Relaxed surfaces of Ti2N (P42/mnm)

Miller indices refer to the conventional cell with roughly a = 4.9 Å, c = 3.0 Å. A slab's termination, or an adsorbate's site, needn't be the most stable one. Unless it was free, the lattice is the bulk crystal's, which may come from another functional.

A (110) slab (20 N and 40 Ti atoms), relaxed in r2SCAN with the first 32 atoms held:
60
Lattice="3.0217 0 0 0 13.96 0 0 0 32.15" pbc="T T F"
N 1.511 0 12.912
Ti 1.511 2.072 12.912
N 0 3.49 12.912
Ti 1.511 4.908 12.912
N 1.511 6.98 12.912
Ti 1.511 9.052 12.912
N 0 10.47 12.912
Ti 1.511 11.888 12.912
Ti 0 0 14.33
Ti 0 6.98 14.33
Ti 0 3.49 14.984
Ti 0 10.47 14.984
N 0 0 16.402
Ti 1.511 1.418 16.402
N 1.511 3.49 16.402
Ti 1.511 5.562 16.402
N 0 6.98 16.402
Ti 1.511 8.398 16.402
N 1.511 10.47 16.402
Ti 1.511 12.542 16.402
Ti 0 3.49 17.82
Ti 0 10.47 17.82
Ti 0 0 18.474
Ti 0 6.98 18.474
N 1.511 0 19.892
Ti 1.511 2.072 19.892
N 0 3.49 19.892
Ti 1.511 4.908 19.892
N 1.511 6.98 19.892
Ti 1.511 9.052 19.892
N 0 10.47 19.892
Ti 1.511 11.888 19.892
Ti 0 13.951 7.591
Ti 0 3.284 8.083
Ti 0 10.675 8.083
N 0 6.979 9.279
N 1.511 3.486 9.376
Ti 1.511 5.594 9.36
Ti 1.511 8.363 9.36
N 1.511 10.47 9.376
N 0 -0.001 9.536
Ti 1.511 1.414 9.527
Ti 1.511 12.542 9.53
Ti 0 3.526 10.826
Ti 0 10.43 10.826
Ti 0 0.001 11.542
Ti 0 6.98 11.464
Ti 0 0.024 21.317
Ti 0 6.955 21.316
Ti 0 3.491 21.967
Ti 0 10.471 21.981
Ti 1.511 1.486 23.264
N 1.511 3.49 23.281
Ti 1.511 5.495 23.265
Ti 1.511 8.291 23.414
N 1.511 10.47 23.388
Ti 1.511 12.65 23.415
N 0 0.14 23.49
N 0 6.841 23.49
Ti 0 10.47 24.663

A (110) slab (10 N and 20 Ti atoms), relaxed in r2SCAN:
30
Lattice="3.0217 0 0 0 6.98 0 0 0 31.4959" pbc="T T F"
Ti 0 0 7.487
N 0 3.49 8.706
N 1.511 0 8.778
Ti 1.511 2.11 8.764
Ti 1.511 4.87 8.764
Ti 0 0 10.19
Ti 0 3.49 10.849
N 0 0 12.26
Ti 1.511 1.417 12.259
N 1.511 3.49 12.255
Ti 1.511 5.563 12.259
Ti 0 3.49 13.671
Ti 0 0 14.336
N 1.511 0 15.748
Ti 1.511 2.075 15.748
N 0 3.49 15.748
Ti 1.511 4.905 15.748
Ti 0 0 17.16
Ti 0 3.49 17.825
N 0 0 19.236
Ti 1.511 1.417 19.237
N 1.511 3.49 19.24
Ti 1.511 5.563 19.237
Ti 0 3.49 20.647
Ti 0 0 21.306
N 1.511 0 22.718
Ti 1.511 2.11 22.732
Ti 1.511 4.87 22.732
N 0 3.49 22.789
Ti 0 0 24.009

A (210) slab (20 N and 40 Ti atoms), relaxed in r2SCAN:
60
Lattice="3.0217 0 0 0 22.0727 0 0 0 25.7364" pbc="T T F"
N 1.511 20.933 8.003
Ti 1.511 0.761 8.202
N 0 2.076 8.275
Ti 1.511 11.604 8.337
Ti 0 16.923 8.307
Ti 0 6.04 8.354
N 0 12.945 8.399
Ti 0 19.895 8.468
Ti 1.511 3.484 8.726
Ti 0 9.093 8.735
Ti 1.511 14.344 8.787
N 1.511 5.449 9.518
N 1.511 16.35 9.481
Ti 1.511 18.303 10.333
Ti 0 1.698 10.44
Ti 1.511 7.377 10.413
Ti 0 12.633 10.546
N 0 19.767 10.498
N 0 8.779 10.743
Ti 1.511 21.215 10.75
Ti 0 4.883 10.836
Ti 0 15.848 10.827
Ti 1.511 10.169 10.995
N 1.511 1.075 11.701
N 1.511 12.082 11.862
Ti 1.511 3.021 12.539
Ti 1.511 14.043 12.595
Ti 0 19.386 12.569
Ti 0 8.345 12.772
N 0 4.415 12.868
N 0 15.451 12.868
Ti 0 0.484 12.964
Ti 1.511 16.859 13.141
Ti 1.511 5.808 13.197
Ti 0 11.516 13.167
N 1.511 18.82 13.875
N 1.511 7.754 14.036
Ti 1.511 20.733 14.742
Ti 0 3.946 14.901
Ti 0 15.054 14.91
N 0 0.05 14.993
Ti 1.511 9.687 14.987
N 0 11.135 15.239
Ti 0 18.268 15.191
Ti 1.511 1.452 15.324
Ti 0 7.131 15.297
Ti 1.511 12.599 15.403
N 1.511 3.38 16.218
N 1.511 14.551 16.255
Ti 1.511 16.558 16.95
Ti 1.511 5.345 17.01
Ti 0 21.809 17.001
Ti 0 11.007 17.268
N 0 17.957 17.337
Ti 0 2.789 17.382
Ti 0 13.979 17.43
Ti 1.511 19.298 17.399
N 0 6.753 17.461
Ti 1.511 8.068 17.535
N 1.511 9.969 17.733

A (111) slab (20 N and 40 Ti atoms), relaxed in r2SCAN:
60
Lattice="5.7871 0 0 2.6316 11.1358 0 0 0 26.1221" pbc="T T F"
N 5.78 0.019 7.696
N 1.303 3.346 8.34
N 5.578 8.915 8.325
Ti 2.904 2.132 8.4
Ti 7.153 7.658 8.393
Ti 5.826 1.745 8.533
Ti 2.549 4.961 8.632
Ti 4.312 7.306 8.602
Ti 6.806 10.556 8.574
Ti 5.499 4.624 8.745
Ti 3.956 10.157 8.652
N 4.216 1.172 9.641
N 2.645 6.737 9.629
Ti 5.594 8.858 10.548
Ti 1.393 3.314 10.574
Ti 2.691 8.499 10.726
N 3.938 10.151 10.731
Ti 2.563 0.643 10.768
Ti 4.271 2.921 10.762
N 5.518 4.57 10.785
Ti 6.791 6.206 10.779
Ti 5.455 0.261 11.042
Ti 3.892 5.826 10.987
N 2.635 2.385 11.936
N 6.843 7.951 11.926
Ti 4.009 10.073 12.842
Ti 5.582 4.513 12.854
Ti 6.897 9.677 13.049
N 5.525 0.198 13.061
Ti 0.997 1.855 13.073
Ti 2.687 4.122 13.056
N 3.947 5.766 13.061
Ti 5.208 7.41 13.066
Ti 3.885 1.459 13.281
Ti 2.313 7.019 13.269
N 1.052 3.58 14.196
N 5.26 9.147 14.186
Ti 5.596 0.135 15.08
Ti 4.003 5.706 15.135
Ti 6.891 5.326 15.343
N 2.377 6.962 15.338
N 3.957 1.381 15.391
Ti 5.204 3.033 15.396
Ti 3.623 8.611 15.36
Ti 5.332 10.889 15.354
Ti 6.502 8.218 15.548
Ti 2.301 2.674 15.575
N 5.25 4.795 16.493
N 3.679 10.36 16.481
Ti 2.396 6.908 17.378
Ti 1.089 0.976 17.548
Ti 3.938 1.375 17.47
Ti 3.582 4.226 17.52
Ti 5.346 6.571 17.491
Ti 7.856 9.787 17.589
Ti 6.529 3.874 17.729
Ti 4.991 9.4 17.722
N 2.317 2.617 17.797
N 6.591 8.186 17.782
N 5.271 0.377 18.426

A (101) slab (10 N and 20 Ti atoms), relaxed in r2SCAN:
30
Lattice="4.9356 0 0 0 5.7871 0 0 0 26.5384" pbc="T T F"
Ti 3.405 2.647 7.617
Ti 3.998 5.54 7.617
N 0.056 1.511 8.039
N 2.411 4.404 8.039
Ti 1.577 0.38 8.83
Ti 0.891 3.273 8.83
Ti 3.979 1.417 9.97
Ti 3.424 4.311 9.97
N 2.457 0.246 10.701
N 0.011 3.139 10.701
Ti 1.504 1.932 11.437
Ti 0.964 4.825 11.437
Ti 3.44 0.166 12.524
Ti 3.963 3.059 12.524
N 2.468 1.84 13.269
N 0 4.733 13.269
Ti 0.972 0.62 14.015
Ti 1.495 3.514 14.015
Ti 3.432 1.748 15.101
Ti 3.972 4.641 15.101
N 4.925 0.54 15.837
N 2.479 3.434 15.837
Ti 0.956 2.262 16.568
Ti 1.512 5.156 16.568
Ti 4.045 0.406 17.708
Ti 3.359 3.3 17.708
N 4.879 2.169 18.499
N 2.524 5.062 18.499
Ti 1.53 1.033 18.921
Ti 0.937 3.926 18.921

A (310) slab (28 N and 56 Ti atoms), relaxed in r2SCAN:
84
Lattice="6.0434 0 0 0 15.6078 0 0 0 25.6254" pbc="T T F"
N 6.042 6.409 7.561
Ti 1.484 7.537 7.785
Ti 4.556 7.539 7.789
Ti 3.03 9.976 7.755
Ti 6.036 9.985 7.777
N 1.508 13.934 7.81
Ti 0.003 12.966 8.446
Ti 3.021 12.968 8.446
Ti 1.512 0.105 8.493
Ti 4.531 0.09 8.532
N 3.037 1.403 8.756
N 6.028 1.398 8.763
N 1.519 9.284 8.902
N 4.523 9.283 8.917
Ti 0.001 5.4 9.23
Ti 3.021 5.46 9.317
Ti 1.513 2.711 9.425
Ti 4.53 2.715 9.424
Ti 1.512 11.08 9.965
Ti 4.532 11.086 9.971
Ti 3.018 8.526 10.128
Ti 0.002 8.569 10.163
N 1.518 4.629 10.356
N 4.525 4.631 10.355
N 0 12.45 10.434
N 3.023 12.454 10.434
Ti 0.004 0.729 10.835
Ti 3.018 0.732 10.833
Ti 4.536 13.796 10.911
Ti 1.511 13.782 10.974
Ti 1.509 6.432 11.545
Ti 4.534 6.435 11.546
Ti 3.022 3.909 11.626
Ti 6.043 3.926 11.618
N 4.532 15.586 12.043
N 0 7.774 12.066
N 3.022 7.77 12.068
N 1.512 15.581 12.06
Ti 0.012 11.681 12.38
Ti 3.011 11.692 12.382
Ti 1.515 9.101 12.586
Ti 4.528 9.104 12.59
Ti 1.506 1.822 13.035
Ti 4.537 1.825 13.039
Ti 6.033 14.842 13.244
Ti 3.034 14.852 13.246
N 0 3.155 13.558
N 3.022 3.151 13.56
N 1.511 10.947 13.583
N 4.533 10.952 13.565
Ti 0.001 7.017 14
Ti 3.021 6.999 14.008
Ti 1.512 4.491 14.08
Ti 4.531 4.493 14.081
Ti 1.514 12.738 14.714
Ti 4.533 12.751 14.651
Ti 3.026 10.197 14.79
Ti 6.04 10.193 14.792
N 0.002 14.079 15.191
N 3.022 14.083 15.191
N 1.503 6.294 15.271
N 4.54 6.296 15.269
Ti 3.024 2.356 15.462
Ti 6.04 2.399 15.498
Ti 1.51 15.447 15.654
Ti 4.533 15.453 15.66
Ti 1.508 8.211 16.201
Ti 4.534 8.214 16.2
Ti 6.043 5.466 16.308
Ti 3.023 5.525 16.396
N 1.501 1.642 16.708
N 4.541 1.641 16.724
N 0.015 9.522 16.869
N 3.006 9.527 16.862
Ti 1.509 10.836 17.093
Ti 4.534 10.821 17.133
Ti 0 13.565 17.18
Ti 3.025 13.567 17.179
Ti 3.014 0.94 17.849
Ti 1.535 3.387 17.836
Ti 4.505 3.389 17.841
N 4.53 12.599 17.816
Ti 0.008 0.949 17.871
N 3.02 4.517 18.064

A (211) slab (12 N and 24 Ti atoms), relaxed in r2SCAN:
36
Lattice="5.7871 0 0 2.6316 7.1362 0 0 0 24.6701" pbc="T T F"
Ti 2.457 1.937 7.399
N 1.319 0.171 7.764
Ti 5.454 1.27 7.778
N 2.578 3.762 7.952
Ti 5.673 6.315 8.138
Ti 2.805 5.705 8.469
Ti 6.779 3.611 9.151
Ti 3.865 3.234 9.476
N 5.525 2.023 9.648
N 6.887 5.606 9.627
Ti 1.456 0.822 9.848
Ti 4.345 0.435 10.263
Ti 5.169 5.478 10.811
Ti 2.258 5.09 11.288
N 3.949 3.898 11.418
N 2.637 0.317 11.457
Ti 5.624 2.685 11.62
Ti 2.727 2.311 12.01
Ti 0.959 0.169 12.66
Ti 6.481 6.93 13.05
N 1.049 2.162 13.213
N 2.368 5.717 13.252
Ti 4.059 4.526 13.382
Ti 6.936 4.138 13.859
Ti 5.128 2.044 14.407
Ti 2.229 1.657 14.822
N 3.947 0.456 15.022
N 5.217 4.009 15.043
Ti 2.452 6.382 15.195
Ti 5.325 6.005 15.519
Ti 3.512 3.911 16.201
Ti 6.431 3.3 16.532
N 3.739 5.854 16.718
Ti 4.019 1.209 16.892
N 2.367 2.308 16.906
Ti 1.229 0.542 17.271
